Relaxed structures: P63/mmc LaSeF(10-10) on Pnma LaYO3(001)

3 cells of LaSeF(10-10) on 2 of LaYO3(001), with [0001] along [010]; the film is strained by +3.6% and −3.7% in the plane and +0.6% along its normal. The learned potential PET-MAD placed the film on the substrate, for up to three pairs of terminations. DFT then relaxed up to 6 Å on each side of the interface, with the rest of the substrate held and the rest of the film rigid, and the same atoms of each slab alone.

The interface (30 F, 58 La, 84 O, 30 Se and 28 Y atoms), relaxed in r2SCAN+rVV10:
230
Lattice="0 8.4871 0 -12.1492 0 0 0 0 53.76" pbc="T T F"
O -9.889 0.183 6.949
O -3.814 0.183 6.949
O -9.886 4.059 6.952
O -3.811 4.059 6.952
O -11.598 6.366 7.36
O -5.524 6.366 7.36
La -9.209 6.367 7.475
La -3.135 6.367 7.475
La -8.892 2.121 7.655
La -2.817 2.121 7.655
Y -11.924 4.265 7.811
Y -5.849 4.265 7.811
Y -11.925 8.466 7.811
Y -5.851 8.466 7.811
O -6.495 2.121 7.952
O -0.42 2.121 7.952
O -7.84 4.893 8.848
O -1.766 4.893 8.848
O -7.844 7.842 8.842
O -1.77 7.842 8.842
O -11.135 4.527 9.768
O -5.06 4.527 9.768
O -11.139 8.207 9.768
O -5.064 8.207 9.768
O -9.428 2.122 9.894
O -3.353 2.122 9.894
La -6.401 6.364 10.53
La -0.327 6.364 10.53
Y -9.078 4.263 10.626
Y -3.003 4.263 10.626
Y -9.079 8.466 10.626
Y -3.004 8.466 10.626
La -11.786 2.122 10.805
La -5.711 2.122 10.805
O -8.758 6.366 11.41
O -2.684 6.366 11.41
O -7.253 0.587 11.784
O -1.178 0.587 11.784
O -7.253 3.657 11.784
O -1.178 3.657 11.784
O -10.29 0.587 12.465
O -4.215 0.587 12.465
O -10.29 3.657 12.465
O -4.215 3.657 12.465
O -11.785 6.365 12.828
O -5.711 6.365 12.828
La -8.81 2.122 13.498
La -2.735 2.122 13.498
Y -6.075 0 13.591
Y 0 0 13.591
Y -6.075 4.244 13.591
Y 0 4.244 13.591
La -9.414 6.365 13.685
La -3.339 6.365 13.685
O -6.438 2.122 14.355
O -0.364 2.122 14.355
O -7.934 4.83 14.718
O -1.859 4.83 14.718
O -7.934 7.901 14.718
O -1.859 7.901 14.718
O -10.971 4.83 15.399
O -4.896 4.83 15.399
O -10.971 7.901 15.399
O -4.896 7.901 15.399
O -9.476 2.122 15.762
O -3.401 2.122 15.762
La -6.377 6.365 16.432
La -0.302 6.365 16.432
Y -9.112 0 16.525
Y -3.037 0 16.525
Y -9.112 4.244 16.525
Y -3.037 4.244 16.525
La -11.847 2.122 16.618
La -5.772 2.122 16.618
O -8.748 6.365 17.289
O -2.674 6.365 17.289
O -7.253 0.587 17.651
O -1.178 0.587 17.651
O -7.253 3.657 17.651
O -1.178 3.657 17.651
O -10.29 0.587 18.333
O -4.215 0.587 18.333
O -10.29 3.657 18.333
O -4.215 3.657 18.333
O -11.785 6.365 18.695
O -5.711 6.365 18.695
La -8.81 2.122 19.366
La -2.735 2.122 19.366
Y -6.075 0 19.459
Y 0 0 19.459
Y -6.075 4.244 19.459
Y 0 4.244 19.459
La -9.414 6.365 19.552
La -3.339 6.365 19.552
O -6.438 2.122 20.223
O -0.364 2.122 20.223
O -7.934 4.83 20.585
O -1.859 4.83 20.585
O -7.934 7.901 20.585
O -1.859 7.901 20.585
O -4.803 4.839 21.206
O -10.934 7.916 21.249
O -4.793 7.866 21.192
O -10.915 4.83 21.255
O -9.416 2.118 21.696
O -3.408 2.131 21.677
La -6.358 6.356 22.272
La -0.317 6.374 22.264
Y -9.093 0.003 22.399
Y -3.066 0.029 22.418
La -11.806 2.104 22.436
Y -9.064 4.225 22.423
Y -3.032 4.226 22.408
La -5.807 2.15 22.512
O -7.013 0.206 23.17
O -6.964 4.096 23.244
O -8.853 6.364 23.182
O -2.671 6.377 23.173
O -1.002 0.37 23.282
O -0.968 3.908 23.279
O -10.332 0.523 24.294
O -4.311 0.738 24.25
O -10.206 3.643 24.311
O -4.069 3.813 24.4
O -5.714 6.417 24.612
O -11.8 6.379 24.787
Y -6.288 0.019 25.153
Y -0.239 0.021 25.228
O -6.961 2.151 25.199
Y -0.032 4.187 25.167
Y -6.148 4.234 25.273
La -9.399 6.417 25.331
La -3.256 6.307 25.378
La -9.12 1.957 25.7
La -2.935 2.052 25.675
O -0.517 2.134 25.78
O -2.256 8.242 26.033
O -8.276 8.216 26.1
O -8.065 4.593 26.59
O -1.845 4.614 26.654
F -4.87 2.917 26.957
F -5.014 5.574 26.968
F -10.891 4.566 27.116
La -0.757 4.427 28.553
La -8.839 4.548 28.618
La -4.76 4.31 28.816
Se -10.8 2.224 29.544
Se -2.715 2.214 29.599
Se -10.872 6.662 29.612
Se -6.851 2.3 29.717
Se -6.781 6.539 29.787
Se -2.762 6.513 29.759
La -4.779 0.144 30.943
La -8.834 0.197 30.888
La -0.711 0.175 30.865
F -0.703 4.387 31.03
F -8.862 4.446 31.081
F -4.764 4.364 31.169
F -10.858 0.209 32.155
F -6.811 0.197 32.175
F -2.734 0.199 32.153
La -10.86 4.412 32.26
La -6.837 4.433 32.28
La -2.707 4.444 32.28
Se -8.841 2.294 33.438
Se -4.768 2.274 33.45
Se -0.72 2.294 33.428
Se -8.842 6.574 33.444
Se -4.771 6.577 33.442
Se -0.716 6.566 33.426
La -10.853 0.188 34.634
La -6.803 0.188 34.634
La -2.753 0.188 34.634
F -10.853 4.431 34.679
F -6.803 4.431 34.679
F -2.753 4.431 34.679
F -8.827 0.188 35.882
F -4.778 0.188 35.882
F -0.728 0.188 35.882
La -8.828 4.431 35.928
La -4.779 4.431 35.928
La -0.729 4.431 35.928
Se -10.852 2.31 37.113
Se -6.803 2.31 37.113
Se -2.753 2.31 37.113
Se -10.852 6.554 37.114
Se -6.803 6.554 37.114
Se -2.753 6.554 37.114
La -8.828 0.188 38.299
La -4.778 0.188 38.299
La -0.728 0.188 38.299
F -8.828 4.431 38.343
F -4.778 4.431 38.343
F -0.728 4.431 38.343
F -10.852 0.188 39.546
F -6.803 0.188 39.546
F -2.753 0.188 39.546
La -10.853 4.431 39.592
La -6.803 4.431 39.592
La -2.754 4.431 39.592
Se -8.831 2.314 40.781
Se -4.781 2.314 40.781
Se -0.732 2.314 40.781
Se -8.831 6.543 40.784
Se -4.782 6.543 40.784
Se -0.732 6.543 40.784
La -10.85 0.189 41.971
La -6.801 0.189 41.971
La -2.751 0.189 41.971
F -10.854 4.431 42.028
F -6.804 4.431 42.028
F -2.754 4.431 42.028
F -8.826 0.186 43.215
F -4.776 0.186 43.215
F -0.726 0.186 43.215
La -8.833 4.429 43.317
La -4.783 4.429 43.317
La -0.734 4.429 43.317
Se -10.854 2.324 44.452
Se -6.804 2.324 44.452
Se -2.754 2.324 44.452
Se -10.852 6.534 44.456
Se -6.802 6.534 44.456
Se -2.753 6.534 44.456
La -8.828 0.185 45.591
La -4.778 0.185 45.591
La -0.729 0.185 45.591
F -10.852 0.187 46.856
F -6.802 0.187 46.856
F -2.752 0.187 46.856

The strained slab of P63/mmc LaSeF(10-10) alone (30 F, 30 La and 30 Se atoms), relaxed in r2SCAN+rVV10:
90
Lattice="0 8.4871 0 -12.1492 0 0 0 0 33.6" pbc="T T F"
F -10.892 4.441 7.065
F -6.843 4.441 7.065
F -2.793 4.441 7.065
La -8.867 4.441 8.325
La -4.817 4.441 8.325
La -0.768 4.441 8.325
Se -10.891 2.293 9.435
Se -6.842 2.293 9.435
Se -2.792 2.293 9.435
Se -10.892 6.589 9.435
Se -6.842 6.589 9.435
Se -2.792 6.589 9.435
La -8.866 0.198 10.623
La -4.816 0.198 10.624
La -0.767 0.198 10.624
F -8.867 4.441 10.691
F -4.817 4.441 10.691
F -0.768 4.441 10.691
F -10.891 0.197 11.883
F -6.841 0.198 11.883
F -2.791 0.197 11.883
La -10.892 4.441 11.942
La -6.842 4.441 11.942
La -2.792 4.441 11.942
Se -8.867 2.311 13.119
Se -4.817 2.311 13.119
Se -0.767 2.311 13.119
Se -8.867 6.57 13.119
Se -4.817 6.57 13.119
Se -0.767 6.57 13.119
La -10.891 0.197 14.321
La -6.841 0.197 14.321
La -2.792 0.197 14.321
F -10.891 4.441 14.366
F -6.841 4.441 14.366
F -2.791 4.441 14.366
F -8.866 0.197 15.569
F -4.816 0.197 15.569
F -0.766 0.197 15.569
La -8.867 4.44 15.614
La -4.817 4.44 15.614
La -0.767 4.44 15.614
Se -10.891 2.319 16.8
Se -6.841 2.319 16.8
Se -2.791 2.319 16.8
Se -10.891 6.563 16.8
Se -6.841 6.563 16.8
Se -2.791 6.563 16.8
La -8.866 0.197 17.985
La -4.816 0.197 17.985
La -0.767 0.197 17.985
F -8.866 4.441 18.03
F -4.816 4.441 18.03
F -0.767 4.441 18.03
F -10.891 0.197 19.233
F -6.841 0.197 19.233
F -2.791 0.197 19.233
La -10.891 4.44 19.279
La -6.842 4.44 19.279
La -2.792 4.44 19.279
Se -8.869 2.324 20.468
Se -4.82 2.324 20.468
Se -0.77 2.324 20.468
Se -8.87 6.553 20.471
Se -4.82 6.553 20.471
Se -0.77 6.553 20.471
La -10.889 0.198 21.658
La -6.839 0.198 21.658
La -2.789 0.198 21.658
F -10.892 4.44 21.715
F -6.842 4.44 21.715
F -2.793 4.44 21.715
F -8.864 0.196 22.902
F -4.814 0.196 22.902
F -0.765 0.196 22.902
La -8.871 4.438 23.004
La -4.822 4.438 23.004
La -0.772 4.438 23.004
Se -10.892 2.333 24.139
Se -6.842 2.333 24.139
Se -2.793 2.333 24.139
Se -10.89 6.543 24.143
Se -6.841 6.543 24.143
Se -2.791 6.543 24.143
La -8.867 0.195 25.278
La -4.817 0.195 25.278
La -0.767 0.195 25.278
F -10.89 0.196 26.543
F -6.84 0.196 26.543
F -2.791 0.196 26.543
